Relaxed point defects in GeNb2Te4 (P21/c)

Each is one defect in a periodic cell, named by the atoms that it adds and removes. Nearby atoms may have rearranged, and its site needn't be the most stable one. Unless it was free, the lattice is the bulk crystal's, which may come from another functional.

Ge in place of one Nb atom (Ge9Nb15Te32, charge +1), loosely relaxed in r2SCAN+rVV10:
56
Lattice="5.6242 -7.9422 6.2626 5.6242 7.9422 6.2626 -3.8222 0 12.402" pbc="T T T"
Te 1.256 0.965 2.329
Te 0.449 -0.893 4.965
Ge 5.626 -0.054 6.287
Ge 5.426 -5.353 6.861
Nb 5.426 2.701 6.928
Te 3.42 4.91 7.008
Te 3.299 -2.951 7.122
Te 3.262 0.948 7.478
Te 7.029 4.913 8.118
Te 7.079 -2.942 8.277
Te -0.642 0.898 8.505
Te 6.897 0.953 8.604
Nb 4.881 -1.248 8.703
Nb 4.883 6.739 8.667
Ge 4.676 3.998 9.343
Ge 4.672 -3.925 9.376
Nb 4.451 -6.611 10.041
Nb 4.471 1.299 10.011
Te 2.454 -0.879 10.16
Te 2.295 -4.853 10.618
Te 2.315 3.058 10.578
Te -1.436 -0.965 11.171
Te 6.073 -0.875 11.284
Te 5.917 -4.854 11.732
Te 5.932 3.081 11.684
Nb 3.908 -2.68 11.833
Nb 3.909 5.247 11.793
Ge 3.712 -7.93 12.439
Ge 3.715 0.007 12.492
Nb 3.504 -5.229 13.131
Nb 3.51 2.7 13.138
Te 1.483 -3.032 13.233
Te 1.493 4.872 13.231
Te 1.346 0.892 13.705
Te 8.896 0.954 13.737
Te 5.123 4.882 14.331
Te 5.13 -3.034 14.353
Te 4.976 0.902 14.828
Nb 2.959 -1.306 14.924
Nb 2.965 6.654 14.906
Ge 2.752 -3.995 15.57
Ge 2.756 3.932 15.56
Nb 2.563 -6.68 16.185
Nb 2.548 1.219 16.253
Te 0.557 -1.009 16.391
Te 8.074 -0.9 16.369
Te 0.356 -4.85 16.574
Te 0.389 3.005 16.784
Te 4.115 -1.021 17.494
Te 4.168 -4.834 17.738
Te 4.03 3.017 17.891
Nb 2.016 5.188 17.963
Nb 1.954 -2.873 18.151
Ge 1.838 7.895 18.571
Te 6.978 0.894 19.91
Te 6.158 -0.962 22.57
